Relaxed structures: Fm-3m CoSi2(111) on Pnnm CuSe2(010)

6 cells of CoSi2(111) on 4 of CuSe2(010), with [10-1] along [001]; the film is strained by +2.7% and −0.4% in the plane and −0.5% along its normal. The learned potential PET-MAD placed the film on the substrate, for up to three pairs of terminations. DFT then relaxed up to 6 Å on each side of the interface, with the rest of the substrate held and the rest of the film rigid, and the same atoms of each slab alone.

The interface (24 Co, 16 Cu, 32 Se and 48 Si atoms), relaxed in r2SCAN+rVV10:
120
Lattice="3.7371 0 0 0 20.024 0 0 0 36" pbc="T T F"
Se 3.728 3.913 6.569
Se 3.728 8.919 6.569
Se 3.728 13.925 6.569
Se 3.728 18.931 6.569
Cu 1.86 2.552 7.481
Cu 1.86 7.558 7.481
Cu 1.86 12.564 7.481
Cu 1.86 17.57 7.481
Se 3.731 0.889 7.843
Se 3.731 5.895 7.843
Se 3.731 10.901 7.843
Se 3.731 15.907 7.843
Se 1.863 3.469 9.762
Se 1.863 8.475 9.762
Se 1.863 13.481 9.762
Se 1.863 18.487 9.762
Cu 3.731 0.02 10.393
Cu 3.731 5.026 10.393
Cu 3.731 10.032 10.393
Cu 3.731 15.038 10.393
Se 1.865 1.563 11.124
Se 1.865 6.569 11.124
Se 1.865 11.575 11.124
Se 1.865 16.581 11.124
Se 0.112 4.048 12.822
Se 3.667 9.082 12.843
Se 3.618 14.071 12.83
Se 0.057 19.09 12.848
Cu 1.984 2.516 13.533
Cu 1.816 7.46 13.459
Cu 1.748 12.538 13.544
Cu 1.904 17.48 13.47
Se 0.1 1.001 14.241
Se 3.705 5.88 14.233
Se 3.632 11.021 14.237
Se 0.009 15.91 14.232
Se 1.608 8.326 15.81
Se 2.129 18.352 15.837
Se 2.634 3.66 16.051
Se 1.082 13.654 16.069
Cu 3.469 9.804 16.373
Cu 0.277 19.836 16.405
Se 2.179 1.02 17.483
Cu 0.771 3.694 17.508
Se 2.423 6.761 17.481
Se 1.571 10.988 17.487
Cu 2.944 13.679 17.517
Se 1.303 16.769 17.475
Si 2.75 3.23 19.103
Si 0.961 13.241 19.104
Si 2.858 9.82 19.222
Si 0.853 19.833 19.212
Si 0.939 6.38 19.253
Si 2.775 16.393 19.254
Co 2.858 7.599 19.696
Co 0.856 17.612 19.69
Co 2.741 0.961 19.787
Co 0.967 10.981 19.786
Co 0.891 4.249 19.885
Co 2.821 14.263 19.888
Si 2.736 18.729 20.55
Si 0.86 2.059 20.62
Si 2.765 5.357 20.646
Si 0.977 8.718 20.552
Si 2.85 12.071 20.622
Si 0.948 15.369 20.643
Si 2.76 0.938 22.103
Si 2.808 7.604 22.072
Si 0.95 10.951 22.105
Si 0.903 17.616 22.069
Si 0.904 4.266 22.165
Si 2.807 14.281 22.166
Co 0.938 8.733 22.822
Co 2.773 18.744 22.822
Co 0.892 2.046 22.883
Co 2.777 5.416 22.886
Co 2.818 12.06 22.884
Co 0.933 15.43 22.884
Si 2.768 3.194 23.605
Si 0.914 6.552 23.6
Si 2.807 9.857 23.591
Si 0.943 13.208 23.605
Si 2.797 16.564 23.6
Si 0.904 19.868 23.59
Si 0.921 2.145 25.161
Si 2.789 5.482 25.161
Si 0.921 8.819 25.161
Si 2.789 12.157 25.161
Si 0.921 15.494 25.161
Si 2.789 18.831 25.161
Co 2.787 3.281 25.906
Co 0.918 6.618 25.906
Co 2.787 9.956 25.906
Co 0.918 13.293 25.906
Co 2.787 16.63 25.906
Co 0.918 19.968 25.906
Si 2.789 1.077 26.66
Si 0.921 4.414 26.66
Si 2.789 7.752 26.66
Si 0.921 11.089 26.66
Si 2.789 14.426 26.66
Si 0.921 17.764 26.66
Si 2.785 3.269 28.206
Si 0.917 6.606 28.206
Si 2.785 9.944 28.206
Si 0.917 13.281 28.206
Si 2.785 16.618 28.206
Si 0.917 19.956 28.206
Co 2.784 1.059 28.952
Co 0.915 4.396 28.952
Co 2.784 7.734 28.952
Co 0.915 11.071 28.952
Co 2.784 14.408 28.952
Co 0.915 17.745 28.952
Si 0.915 2.191 29.559
Si 2.784 5.529 29.559
Si 0.915 8.866 29.559
Si 2.784 12.203 29.559
Si 0.915 15.541 29.559
Si 2.784 18.878 29.559

The strained slab of Fm-3m CoSi2(111) alone (24 Co and 48 Si atoms), relaxed in r2SCAN+rVV10:
72
Lattice="3.7371 0 0 0 20.024 0 0 0 24" pbc="T T F"
Si 2.787 2.984 6.847
Si 0.918 6.321 6.846
Si 2.787 9.658 6.847
Si 0.918 12.995 6.846
Si 2.787 16.333 6.847
Si 0.918 19.67 6.847
Co 2.787 0.778 7.464
Co 0.918 4.115 7.464
Co 2.787 7.452 7.464
Co 0.918 10.79 7.464
Co 2.787 14.127 7.464
Co 0.918 17.464 7.464
Si 0.918 1.912 8.191
Si 2.787 5.249 8.191
Si 0.918 8.587 8.191
Si 2.787 11.924 8.191
Si 0.918 15.261 8.191
Si 2.787 18.599 8.191
Si 2.788 0.805 9.747
Si 0.919 4.142 9.747
Si 2.787 7.48 9.747
Si 0.919 10.817 9.747
Si 2.787 14.154 9.747
Si 0.919 17.492 9.747
Co 0.919 1.936 10.486
Co 2.788 5.274 10.486
Co 0.919 8.611 10.486
Co 2.788 11.948 10.486
Co 0.919 15.286 10.486
Co 2.788 18.623 10.486
Si 2.788 3.069 11.2
Si 0.919 6.407 11.2
Si 2.788 9.744 11.2
Si 0.919 13.081 11.2
Si 2.788 16.419 11.2
Si 0.919 19.756 11.2
Si 0.92 1.976 12.774
Si 2.789 5.313 12.774
Si 0.92 8.651 12.774
Si 2.789 11.988 12.774
Si 0.92 15.325 12.774
Si 2.789 18.663 12.774
Co 2.786 3.112 13.518
Co 0.917 6.449 13.518
Co 2.786 9.787 13.518
Co 0.917 13.124 13.518
Co 2.786 16.462 13.518
Co 0.917 19.799 13.518
Si 2.789 0.908 14.273
Si 0.92 4.245 14.273
Si 2.789 7.583 14.273
Si 0.92 10.92 14.273
Si 2.789 14.257 14.273
Si 0.92 17.595 14.273
Si 2.785 3.1 15.818
Si 0.916 6.438 15.818
Si 2.785 9.775 15.818
Si 0.916 13.112 15.818
Si 2.785 16.45 15.818
Si 0.916 19.787 15.818
Co 2.783 0.89 16.565
Co 0.915 4.227 16.565
Co 2.783 7.565 16.565
Co 0.915 10.902 16.565
Co 2.783 14.239 16.565
Co 0.915 17.577 16.565
Si 0.915 2.023 17.172
Si 2.783 5.36 17.172
Si 0.915 8.697 17.172
Si 2.783 12.035 17.172
Si 0.915 15.372 17.172
Si 2.783 18.709 17.172
